Relaxed surfaces of Zn4MgO5 (Pna21)

Miller indices refer to the conventional cell with roughly a = 5.6 Å, b = 16.3 Å, c = 5.2 Å. A slab's termination, or an adsorbate's site, needn't be the most stable one. Unless it was free, the lattice is the bulk crystal's, which may come from another functional.

A (010) slab (4 Mg, 20 O and 16 Zn atoms), relaxed in r2SCAN with the first 16 atoms held:
40
Lattice="5.1882 0 0 0 5.6203 0 0 0 28.9086" pbc="T T F"
Zn 2.584 1.879 12.022
O 4.57 1.881 12.019
Zn 0.005 3.753 12.026
O 1.983 3.755 12.018
O 1.976 0.933 13.639
Zn 5.181 0.944 13.637
Zn 2.587 4.677 13.649
O 4.57 4.687 13.646
Zn 2.599 1.868 15.26
O 4.577 1.865 15.268
O 1.976 3.739 15.267
Zn 5.178 3.741 15.263
O 1.975 0.925 16.879
Mg 5.187 0.917 16.874
Zn 2.611 4.673 16.886
O 4.588 4.673 16.897
O 1.958 0.957 7.184
O 4.551 4.643 7.159
Zn 0.127 0.719 7.394
Zn 2.714 4.881 7.37
Mg 2.593 1.925 8.735
Zn 0.014 3.722 8.74
O 4.562 1.863 8.779
O 1.987 3.776 8.797
Zn 0.021 0.934 10.417
O 2 0.964 10.378
Mg 2.594 4.713 10.425
O 4.574 4.682 10.397
Zn 2.617 1.875 18.482
O 4.594 1.85 18.498
Mg 0.002 3.721 18.497
O 1.982 3.749 18.516
O 1.973 0.946 20.12
O 4.577 4.653 20.125
Zn 5.179 0.9 20.168
Zn 2.6 4.709 20.175
Zn 2.722 2.077 21.509
Zn 0.129 3.541 21.537
O 4.556 1.84 21.746
O 1.965 3.774 21.753

A (100) slab (8 Mg, 40 O and 32 Zn atoms), relaxed in r2SCAN:
80
Lattice="5.1882 0 0 0 16.199 0 0 0 23.7259" pbc="T T F"
O 1.979 3.247 7.23
O 1.977 6.478 7.216
O 1.979 9.733 7.189
O 1.964 12.955 7.193
O 1.968 16.184 7.197
Mg 0.091 12.957 7.333
Zn 0.168 3.231 7.534
Zn 0.168 6.488 7.534
Zn 0.163 9.713 7.524
Zn 0.157 0 7.557
Zn 2.563 1.608 8.007
Mg 2.598 4.867 8.037
Zn 2.569 8.107 7.999
Zn 2.582 11.352 8.025
Zn 2.569 14.563 8.024
O 4.549 4.861 8.146
O 4.573 11.352 8.129
O 4.555 14.555 8.119
O 4.536 1.62 8.156
O 4.54 8.104 8.153
O 1.954 1.619 9.976
O 1.977 4.847 9.958
O 1.951 8.101 9.969
O 1.947 11.338 9.975
Mg 5.165 11.344 10.031
O 1.95 14.572 9.975
Zn 5.166 14.562 10.045
Zn 5.185 1.61 10.077
Zn 0.017 4.86 10.068
Zn 5.175 8.104 10.081
Mg 2.565 3.228 10.894
O 4.539 3.241 10.946
Zn 2.554 6.479 10.881
O 4.542 6.475 10.948
Zn 2.566 9.718 10.883
O 4.548 9.734 10.949
Zn 2.576 12.956 10.886
Zn 2.553 16.195 10.881
O 4.538 16.184 10.945
O 4.555 12.946 10.956
O 1.944 0.015 12.781
Zn 5.147 0.004 12.844
Zn 5.17 3.243 12.84
O 1.961 3.253 12.77
O 1.954 6.465 12.777
Zn 5.161 6.481 12.842
O 1.948 9.724 12.778
Zn 5.148 9.72 12.845
O 1.945 12.958 12.78
Mg 5.159 12.971 12.831
Zn 2.581 8.095 13.645
Zn 2.591 14.589 13.649
Zn 2.572 1.637 13.681
Mg 2.571 4.855 13.695
Zn 2.611 11.339 13.658
O 4.548 14.58 13.75
O 4.544 1.627 13.751
O 4.541 4.861 13.751
O 4.545 8.098 13.757
O 4.571 11.352 13.768
O 1.96 1.644 15.607
O 1.979 4.847 15.597
O 1.946 8.095 15.573
O 1.955 11.338 15.58
O 1.942 14.579 15.569
Zn 5.163 1.636 15.702
Zn 5.176 4.847 15.701
Zn 5.164 8.092 15.726
Mg 0.004 11.332 15.689
Zn 5.158 14.591 15.719
Zn 2.751 0 16.169
Zn 2.757 6.486 16.202
Zn 2.762 9.711 16.192
Zn 2.762 12.968 16.192
Mg 2.685 3.242 16.393
O 4.562 0.015 16.528
O 4.558 3.244 16.533
O 4.573 6.466 16.537
O 4.571 9.721 16.51
O 4.573 12.952 16.496

A (110) slab (8 Mg, 40 O and 32 Zn atoms), relaxed in r2SCAN:
80
Lattice="5.1882 0 0 0 17.1463 0 0 0 24.2497" pbc="T T F"
O 1.958 11.334 7.125
O 1.949 2.83 7.17
Zn 0.132 11.519 7.405
Zn 0.122 2.97 7.462
Mg 2.66 4.514 7.637
O 4.539 4.671 7.563
O 4.543 13.2 7.58
Zn 2.711 12.932 7.745
O 1.965 8.236 8.247
O 1.96 16.842 8.226
Zn 2.553 1.507 8.424
Zn 2.566 10.036 8.427
Zn 0.145 8.393 8.548
O 4.544 10.134 8.546
Zn 0.133 16.978 8.52
O 4.532 1.57 8.564
O 1.976 5.243 9.299
Zn 5.187 5.258 9.292
O 1.959 13.797 9.313
Mg 5.181 13.847 9.281
Mg 2.587 7.072 9.635
Zn 2.596 15.655 9.582
O 4.546 7.081 9.693
O 4.565 15.657 9.676
O 1.951 2.149 10.305
O 1.965 10.725 10.295
Zn 5.163 2.195 10.39
Zn 5.174 10.776 10.366
Zn 2.558 3.972 10.705
O 4.548 4.022 10.73
Zn 2.584 12.545 10.726
O 4.567 12.606 10.714
O 1.974 7.658 11.414
O 1.952 16.231 11.396
Zn 0.005 7.672 11.484
Mg 5.17 16.246 11.451
Zn 2.567 0.935 11.723
Zn 2.561 9.513 11.726
O 4.552 0.934 11.765
O 4.555 9.525 11.751
O 1.958 4.593 12.484
Zn 5.161 4.592 12.526
O 1.961 13.148 12.499
Zn 5.155 13.16 12.524
Mg 2.575 6.427 12.798
Zn 2.599 15.001 12.765
O 4.568 15.015 12.835
O 4.546 6.442 12.853
O 1.954 1.505 13.52
Zn 5.152 1.554 13.545
O 1.973 10.067 13.535
Zn 5.178 10.128 13.524
Zn 2.569 3.332 13.86
O 4.545 3.378 13.944
Zn 2.58 11.897 13.884
O 4.559 11.948 13.955
O 1.971 7.017 14.573
O 1.952 15.592 14.556
Mg 5.181 15.602 14.615
Zn 0.002 7.019 14.668
O 4.553 8.876 14.937
Zn 2.593 0.268 14.957
O 4.57 0.284 14.951
Mg 2.587 8.826 14.968
O 1.938 3.957 15.686
Zn 2.727 5.695 15.73
O 1.95 12.539 15.703
Zn 2.739 14.28 15.702
Zn 5.147 4.02 15.826
Zn 5.161 12.637 15.823
O 4.554 5.831 16.024
O 4.559 14.437 16.002
Zn 0.117 9.741 16.505
Mg 0.066 1.012 16.613
O 1.945 0.856 16.686
O 1.949 9.473 16.67
Zn 2.716 2.557 16.787
Zn 2.726 11.154 16.845
O 4.543 2.697 17.08
O 4.552 11.339 17.124

A (150) slab (16 Mg, 80 O and 64 Zn atoms), relaxed in r2SCAN:
160
Lattice="5.1882 0 0 0 32.4362 0 0 0 23.7122" pbc="T T F"
O 4.576 2.423 7.238
O 4.568 5.677 7.207
O 4.567 8.94 7.19
O 4.562 12.191 7.191
O 4.551 15.43 7.205
O 4.557 18.68 7.203
O 4.582 21.904 7.208
O 4.585 25.138 7.193
O 4.574 28.371 7.199
O 4.571 31.62 7.215
Mg 2.683 15.41 7.405
Mg 2.686 18.69 7.378
Zn 2.768 2.43 7.518
Zn 2.756 5.689 7.507
Zn 2.751 8.926 7.514
Zn 2.75 12.166 7.546
Zn 2.762 21.919 7.525
Zn 2.769 25.151 7.508
Zn 2.761 28.383 7.534
Zn 2.762 31.615 7.523
Mg 0.003 0.8 8.021
Mg 5.186 4.054 8.007
Zn 5.155 7.309 7.992
Zn 5.16 10.568 7.998
Zn 5.157 13.815 8.02
Zn 5.158 17.053 8.015
Zn 5.173 20.278 8.046
Zn 5.183 23.524 8.029
Zn 5.175 26.757 8.02
Zn 5.167 29.997 8.002
O 1.954 0.804 8.143
O 1.952 4.058 8.127
O 1.943 7.305 8.13
O 1.941 10.542 8.137
O 1.949 13.796 8.128
O 1.97 17.056 8.078
O 1.976 20.296 8.155
O 1.97 23.54 8.168
O 1.957 26.76 8.152
O 1.949 29.999 8.152
O 4.57 0.809 9.948
O 4.574 4.064 9.938
Zn 2.614 4.06 10.045
Zn 2.604 7.304 10.046
O 4.558 7.298 9.965
O 4.544 10.552 9.959
Zn 2.566 13.803 10.049
O 4.534 13.809 9.972
Zn 2.561 17.05 10.011
O 4.533 17.053 9.963
O 4.534 20.287 9.993
O 4.541 23.536 9.983
O 4.551 26.771 9.976
O 4.552 30.01 9.974
Zn 2.607 0.812 10.062
Zn 2.585 10.555 10.057
Mg 2.564 20.285 10.066
Mg 2.572 23.541 10.073
Zn 2.581 26.767 10.076
Zn 2.588 30.008 10.066
Mg 5.154 8.926 10.85
O 1.961 2.439 10.933
Zn 5.161 2.44 10.861
O 1.951 5.677 10.928
Mg 5.164 5.678 10.866
O 1.939 8.924 10.926
O 1.936 12.175 10.931
Zn 5.135 12.181 10.868
O 1.933 15.431 10.92
Zn 5.134 15.44 10.884
O 1.94 18.658 10.935
Zn 5.147 18.657 10.9
O 1.956 21.914 10.943
Zn 5.165 21.909 10.893
Zn 5.171 25.152 10.896
Zn 5.166 28.391 10.886
Zn 5.161 31.63 10.886
O 1.962 25.152 10.979
O 1.959 28.394 10.968
O 1.959 31.635 10.958
O 4.553 5.691 12.745
O 4.557 8.933 12.734
O 4.553 2.45 12.755
Zn 2.567 2.454 12.827
Zn 2.572 5.694 12.826
Zn 2.577 8.932 12.817
Zn 2.571 12.176 12.82
O 4.55 12.171 12.769
Zn 2.553 15.428 12.812
O 4.534 15.426 12.778
Zn 2.54 18.645 12.829
O 4.527 18.653 12.792
Zn 2.541 21.904 12.844
O 4.53 21.91 12.781
O 4.533 25.161 12.786
Mg 2.57 28.406 12.846
O 4.545 28.408 12.784
O 4.555 31.646 12.779
Mg 2.56 25.158 12.862
Zn 2.567 31.644 12.852
Zn 5.182 4.077 13.646
Zn 5.175 7.318 13.637
Mg 5.166 10.544 13.639
Mg 5.158 13.8 13.646
Zn 0.013 0.837 13.65
O 1.958 4.075 13.738
O 1.957 7.314 13.736
O 1.947 10.549 13.729
O 1.939 13.798 13.719
O 1.939 17.032 13.749
Zn 5.155 17.035 13.702
O 1.94 20.275 13.74
Zn 5.16 20.282 13.663
Zn 5.18 23.529 13.656
Zn 0.01 26.781 13.666
O 1.964 26.786 13.747
Zn 0.02 30.025 13.667
O 1.976 0.839 13.764
O 1.95 23.533 13.753
O 1.98 30.021 13.774
O 4.564 10.545 15.544
O 4.549 0.844 15.57
O 4.543 4.085 15.56
O 4.551 7.324 15.56
O 4.57 13.788 15.557
O 4.564 17.029 15.635
O 4.543 20.289 15.585
O 4.535 23.543 15.575
O 4.537 26.78 15.583
O 4.546 30.027 15.585
Mg 2.597 0.848 15.691
Zn 2.573 4.088 15.711
Zn 2.581 7.328 15.692
Zn 2.589 10.561 15.683
Zn 2.579 13.807 15.666
Zn 2.564 17.032 15.697
Zn 2.563 20.27 15.692
Zn 2.566 23.517 15.714
Zn 2.561 26.776 15.72
Mg 2.592 30.03 15.706
Zn 0.168 2.469 16.189
Zn 0.167 5.702 16.179
Zn 0.174 8.933 16.204
Zn 0.168 12.165 16.187
Zn 0.156 21.919 16.166
Zn 0.157 25.159 16.199
Zn 0.162 28.396 16.205
Zn 0.174 31.654 16.194
Mg 0.091 15.394 16.334
Mg 0.089 18.675 16.307
O 1.977 2.465 16.498
O 1.98 5.714 16.513
O 1.991 8.946 16.519
O 1.988 12.18 16.504
O 1.963 15.405 16.509
O 1.957 18.655 16.507
O 1.968 21.894 16.521
O 1.973 25.145 16.523
O 1.974 28.408 16.505
O 1.981 31.662 16.474

A (120) slab (12 Mg, 60 O and 48 Zn atoms), relaxed in r2SCAN with the first 44 atoms held:
120
Lattice="5.1882 0 0 0 19.717 0 0 0 27.8779" pbc="T T F"
Zn 0.017 15.744 11.476
O 1.994 15.735 11.483
Zn 2.584 12.015 11.778
O 4.57 12.02 11.778
O 1.976 10.147 11.922
Zn 5.181 10.156 11.93
Zn 2.611 6.408 12.228
O 4.588 6.399 12.234
O 1.975 4.542 12.381
Mg 5.187 4.533 12.378
Zn 2.587 0.823 12.688
O 4.57 0.827 12.698
Zn 0.005 18.68 12.854
O 1.983 18.674 12.86
Mg 2.593 14.948 13.18
O 4.569 14.949 13.171
Zn 0.005 13.08 13.319
O 1.983 13.088 13.316
Zn 2.599 9.349 13.614
O 4.577 9.341 13.617
O 1.975 7.48 13.763
Mg 5.187 7.481 13.753
Zn 2.599 3.749 14.079
O 4.577 3.755 14.073
O 1.976 1.885 14.235
Zn 5.181 1.889 14.245
Mg 2.593 17.896 14.555
O 4.569 17.887 14.552
Zn 0.017 16.021 14.705
O 1.994 16.03 14.699
Zn 2.587 12.273 15.003
O 4.57 12.282 15.011
O 1.976 10.409 15.156
Zn 5.178 10.414 15.155
Zn 2.611 6.685 15.457
O 4.588 6.694 15.45
O 1.976 4.822 15.612
Zn 5.178 4.82 15.616
Zn 2.584 1.096 15.934
O 4.57 1.094 15.938
Zn 0.017 18.949 16.094
O 1.994 18.94 16.1
Zn 2.584 15.219 16.395
O 4.57 15.224 16.395
O 4.556 8.829 7.157
O 1.958 6.888 7.324
Zn 2.734 8.582 7.432
Zn 0.131 7.171 7.557
O 4.556 3.153 7.652
O 1.951 1.285 7.759
Mg 0.067 1.411 7.839
Zn 2.72 2.994 7.881
O 4.569 17.395 8.065
O 1.971 15.455 8.274
Zn 2.735 17.163 8.323
Zn 0.139 15.723 8.47
Zn 5.171 9.963 8.613
O 4.554 11.77 8.566
O 1.973 9.881 8.664
Mg 2.676 11.67 8.694
Zn 2.6 6.085 8.97
O 4.572 6.132 9.01
Mg 5.181 4.27 9.085
O 1.961 4.246 9.158
Zn 2.586 0.521 9.421
O 4.568 0.553 9.445
O 1.971 18.382 9.624
Zn 5.183 18.428 9.606
Mg 2.593 14.659 9.93
O 4.564 14.69 9.928
Zn 0.001 12.8 10.043
O 1.983 12.813 10.075
Zn 2.594 9.055 10.402
O 4.574 9.091 10.373
O 1.98 7.195 10.528
Zn 5.178 7.226 10.554
O 4.59 3.497 10.828
Zn 2.615 3.464 10.865
O 1.976 1.599 10.991
Zn 5.177 1.625 10.996
Zn 2.59 17.607 11.339
O 4.575 17.61 11.315
Zn 0.001 13.362 16.525
O 1.982 13.342 16.551
Zn 2.62 9.609 16.831
O 4.597 9.633 16.868
O 1.98 7.747 16.999
Mg 0.002 7.758 16.976
Zn 2.586 4.005 17.293
O 4.571 4.046 17.324
Zn 0.015 2.195 17.45
O 1.99 2.142 17.51
Mg 2.583 18.151 17.831
O 4.546 18.16 17.781
O 1.97 16.289 17.935
Zn 5.187 16.309 17.968
O 4.569 12.569 18.235
Zn 2.598 12.526 18.28
Mg 0.003 10.729 18.419
O 1.971 10.668 18.389
Zn 2.599 6.944 18.732
O 4.572 6.994 18.681
O 1.966 5.096 18.831
Zn 5.182 5.152 18.889
Zn 0.145 19.365 19.056
O 4.55 1.396 19.2
Mg 2.585 1.314 19.272
O 1.966 19.227 19.274
Zn 2.716 15.259 19.403
Zn 0.124 13.818 19.518
O 4.548 15.525 19.62
O 1.956 13.588 19.772
Zn 2.727 9.648 19.866
Zn 0.128 8.191 20.025
O 4.558 9.898 20.049
O 1.965 7.977 20.248
Zn 2.716 4.131 20.343
Zn 0.135 2.679 20.459
O 4.55 4.38 20.548
O 1.958 2.468 20.694

A (130) slab (12 Mg, 60 O and 48 Zn atoms), relaxed in r2SCAN:
120
Lattice="5.1882 0 0 0 23.3816 0 0 0 26.5304" pbc="T T F"
O 4.551 0.949 7.181
Zn 2.724 0.855 7.454
O 1.937 22.558 7.735
Mg 0.051 22.677 7.774
O 4.562 16.02 7.937
O 4.56 4.193 7.954
Zn 2.737 4.125 8.232
Zn 2.734 15.852 8.221
Mg 5.17 2.405 8.284
O 1.949 2.385 8.393
O 1.957 14.192 8.541
O 4.565 7.404 8.729
Zn 0.123 14.467 8.672
O 4.571 19.186 8.758
Zn 2.741 7.314 9.014
Zn 5.147 5.613 9.081
Zn 5.183 17.409 9.141
Zn 2.746 19.062 9.077
O 1.945 5.584 9.2
O 1.974 17.323 9.269
O 4.558 10.601 9.497
Zn 2.578 22.183 9.521
O 4.551 22.207 9.53
Zn 2.736 10.498 9.816
Zn 5.156 8.816 9.873
O 1.946 8.763 9.987
O 1.952 20.426 10.15
Zn 5.168 20.436 10.099
O 4.571 1.987 10.18
Zn 2.604 1.95 10.264
Mg 2.587 13.681 10.298
O 4.553 13.737 10.304
Zn 5.18 11.911 10.739
O 1.956 0.186 10.813
Zn 5.156 0.216 10.792
O 1.958 11.913 10.829
O 4.56 5.16 11.008
O 4.558 16.891 11.05
Zn 2.603 5.142 11.07
Mg 2.575 16.857 11.129
O 1.951 3.341 11.5
Mg 5.161 3.353 11.454
Zn 0.001 15.102 11.603
O 1.98 15.052 11.597
O 4.555 8.346 11.785
Zn 2.592 8.32 11.854
O 4.551 20.021 11.936
Zn 2.571 20.015 11.991
O 1.949 6.524 12.309
Mg 5.157 6.54 12.252
O 1.976 18.189 12.433
Zn 5.183 18.209 12.379
O 4.547 11.494 12.594
Zn 2.57 23.154 12.634
O 4.551 23.17 12.621
Zn 2.574 11.483 12.669
O 1.952 9.671 13.118
Zn 5.148 9.684 13.085
O 1.964 21.384 13.244
Zn 5.175 21.397 13.196
Zn 2.581 2.921 13.334
O 4.558 2.934 13.286
Zn 2.554 14.633 13.446
O 4.546 14.646 13.412
O 1.957 1.147 13.909
Zn 5.164 1.164 13.897
O 1.953 12.824 13.936
Zn 5.168 12.834 13.861
O 4.57 6.128 14.097
Zn 2.588 6.109 14.151
O 4.543 17.793 14.221
Mg 2.563 17.777 14.278
Zn 5.165 4.303 14.54
O 1.957 4.297 14.595
O 1.961 15.971 14.746
Zn 5.186 15.998 14.677
Zn 2.595 9.216 14.927
O 4.574 9.265 14.933
O 4.545 20.977 15.031
Mg 2.567 20.965 15.076
Mg 5.169 7.46 15.402
O 1.964 7.427 15.481
Zn 0.009 19.175 15.461
O 1.966 19.157 15.522
Zn 2.562 0.72 15.739
O 4.55 0.75 15.718
O 4.553 12.404 15.701
Zn 2.586 12.407 15.791
O 1.959 10.58 16.227
Mg 5.181 10.636 16.233
O 1.977 22.331 16.35
Zn 0.01 22.368 16.267
Zn 2.574 3.881 16.432
O 4.546 3.891 16.381
O 4.54 15.554 16.543
Zn 0.142 13.82 16.714
Zn 2.562 15.502 16.658
O 1.957 2.11 17.001
Zn 5.172 2.135 17.009
O 1.964 13.717 17.034
O 4.568 6.995 17.261
O 4.539 18.733 17.331
Zn 2.589 6.909 17.39
Zn 2.553 18.705 17.449
Zn 0.152 5.255 17.453
Zn 0.147 17.004 17.517
O 1.977 5.132 17.772
O 1.971 16.914 17.801
Zn 2.717 9.851 17.858
O 4.551 10.126 17.99
O 4.543 21.932 18.137
Mg 2.576 21.913 18.247
Zn 0.14 8.466 18.309
Zn 0.143 20.193 18.299
O 1.968 8.298 18.594
O 1.966 20.125 18.576
Mg 2.645 1.64 18.756
O 4.531 1.76 18.795
Zn 0.13 0.081 19.076
O 1.957 23.369 19.349

A (010) slab (8 Mg, 40 O and 32 Zn atoms), relaxed in r2SCAN:
80
Lattice="5.1882 0 0 0 11.2406 0 0 0 30.5314" pbc="T T F"
O 4.559 1.847 7.131
O 1.956 3.763 7.141
Zn 2.731 2.081 7.355
Zn 0.129 3.534 7.392
Zn 5.178 0.823 8.654
O 1.971 0.93 8.741
O 4.544 4.698 8.743
Zn 2.559 4.797 8.665
O 4.564 10.262 8.818
O 1.962 6.594 8.852
Zn 0.134 6.415 9.08
Zn 2.729 10.44 9.051
O 4.552 1.859 10.339
Mg 2.57 1.917 10.381
Zn 0.001 3.713 10.4
O 1.972 3.772 10.365
Mg 2.592 7.529 10.396
Zn 0.011 9.38 10.397
O 4.553 7.506 10.455
O 1.982 9.392 10.464
O 1.977 0.945 11.982
Zn 5.18 0.935 11.967
Mg 2.572 4.718 11.98
O 4.554 4.699 11.992
O 1.983 6.589 12.035
Zn 0.012 6.57 12.088
Mg 2.582 10.324 12.097
O 4.556 10.303 12.056
Zn 2.567 1.887 13.615
O 4.556 1.879 13.599
O 1.969 3.764 13.597
Zn 5.177 3.75 13.616
Zn 2.569 7.499 13.674
O 4.555 7.503 13.685
O 1.966 9.373 13.686
Zn 5.177 9.375 13.676
O 1.961 0.934 15.231
Zn 5.166 0.942 15.217
Zn 2.574 4.679 15.23
O 4.556 4.686 15.237
O 1.962 6.554 15.294
Zn 5.168 6.561 15.302
Zn 2.572 10.299 15.315
O 4.555 10.306 15.301
O 4.56 1.868 16.846
O 1.961 3.738 16.846
Zn 2.583 1.866 16.855
Zn 5.163 3.742 16.857
Zn 2.583 7.49 16.915
O 4.563 7.477 16.935
O 1.962 9.362 16.932
Zn 5.162 9.354 16.916
Mg 5.176 0.916 18.435
Zn 2.606 4.671 18.444
O 1.962 0.938 18.476
O 4.577 4.652 18.496
O 1.96 6.542 18.539
O 4.571 10.296 18.55
Mg 5.166 6.523 18.552
Zn 2.586 10.305 18.564
O 4.577 1.849 20.067
Zn 2.605 1.86 20.134
O 1.959 3.735 20.076
Mg 5.186 3.712 20.135
Zn 2.595 7.527 20.131
O 4.566 7.469 20.166
Mg 5.164 9.324 20.15
O 1.958 9.382 20.192
Zn 0.135 0.801 21.481
Zn 2.728 4.826 21.451
O 1.97 0.979 21.713
O 4.556 4.647 21.679
O 1.95 6.543 21.788
O 4.565 10.31 21.79
Zn 5.153 6.443 21.866
Zn 2.584 10.418 21.878
Zn 2.723 7.707 23.139
Zn 0.137 9.159 23.177
O 4.55 7.478 23.39
O 1.965 9.394 23.401
